Relaxed structures: Fm-3m SrF2(110) on C2/m Ga2O3(100)

3 cells of SrF2(110) on 4 of Ga2O3(100), with [001] along [001]; the film is strained by +0.6% and −0.7% in the plane and +0.2% along its normal. The learned potential PET-MAD placed the film on the substrate, for up to three pairs of terminations. DFT then relaxed up to 6 Å on each side of the interface, with the rest of the substrate held and the rest of the film rigid, and the same atoms of each slab alone.

The strained slab of Fm-3m SrF2(110) alone (54 F and 27 Sr atoms), relaxed in r2SCAN+rVV10:
81
Lattice="0 5.807 0 -12.1587 0 0 0 0 30.24" pbc="T T F"
F -10.501 0.956 6.968
F -6.448 0.955 6.968
F -2.395 0.956 6.969
F -10.501 4.034 6.961
F -6.448 4.035 6.964
F -2.394 4.035 6.962
Sr -8.475 5.399 7.103
Sr -4.422 5.399 7.104
Sr -0.37 5.4 7.103
Sr -10.503 2.497 8.918
Sr -6.451 2.497 8.921
Sr -2.398 2.497 8.922
F -8.475 1.045 9.013
F -4.423 1.045 9.014
F -0.369 1.045 9.013
F -8.476 3.949 9.013
F -4.422 3.948 9.013
F -0.37 3.948 9.012
F -10.502 1.05 11.021
F -6.45 1.051 11.021
F -2.396 1.051 11.02
F -10.502 3.94 11.021
F -6.449 3.94 11.02
F -2.396 3.941 11.021
Sr -8.477 5.399 11.053
Sr -4.423 5.4 11.054
Sr -0.37 5.399 11.053
F -8.476 1.039 13.076
F -4.423 1.039 13.076
F -0.37 1.039 13.076
Sr -10.502 2.496 13.076
Sr -6.449 2.496 13.076
Sr -2.397 2.496 13.076
F -8.476 3.953 13.076
F -4.423 3.953 13.076
F -0.37 3.953 13.076
F -10.502 1.05 15.121
F -6.449 1.05 15.121
F -2.397 1.05 15.121
F -10.502 3.942 15.121
F -6.449 3.942 15.121
F -2.397 3.942 15.121
Sr -8.476 5.4 15.121
Sr -4.423 5.4 15.121
Sr -0.37 5.4 15.121
F -8.476 1.039 17.165
F -4.423 1.039 17.165
F -0.37 1.039 17.165
Sr -10.502 2.496 17.165
Sr -6.449 2.496 17.165
Sr -2.397 2.496 17.165
F -8.476 3.953 17.165
F -4.423 3.953 17.165
F -0.37 3.953 17.165
F -10.502 1.051 19.223
F -6.449 1.051 19.223
F -2.396 1.051 19.223
F -10.502 3.939 19.224
F -6.449 3.939 19.224
F -2.396 3.939 19.224
Sr -8.476 5.4 19.188
Sr -4.424 5.4 19.188
Sr -0.371 5.4 19.188
F -8.475 1.044 21.226
F -4.422 1.044 21.226
F -0.369 1.044 21.226
F -8.475 3.948 21.228
F -4.422 3.948 21.228
F -0.369 3.948 21.228
Sr -10.503 2.496 21.317
Sr -6.45 2.496 21.317
Sr -2.397 2.496 21.317
Sr -8.476 5.399 23.139
Sr -4.423 5.399 23.139
Sr -0.37 5.399 23.139
F -10.501 0.956 23.271
F -6.448 0.956 23.271
F -2.396 0.956 23.271
F -10.501 4.035 23.279
F -6.448 4.035 23.279
F -2.396 4.035 23.279
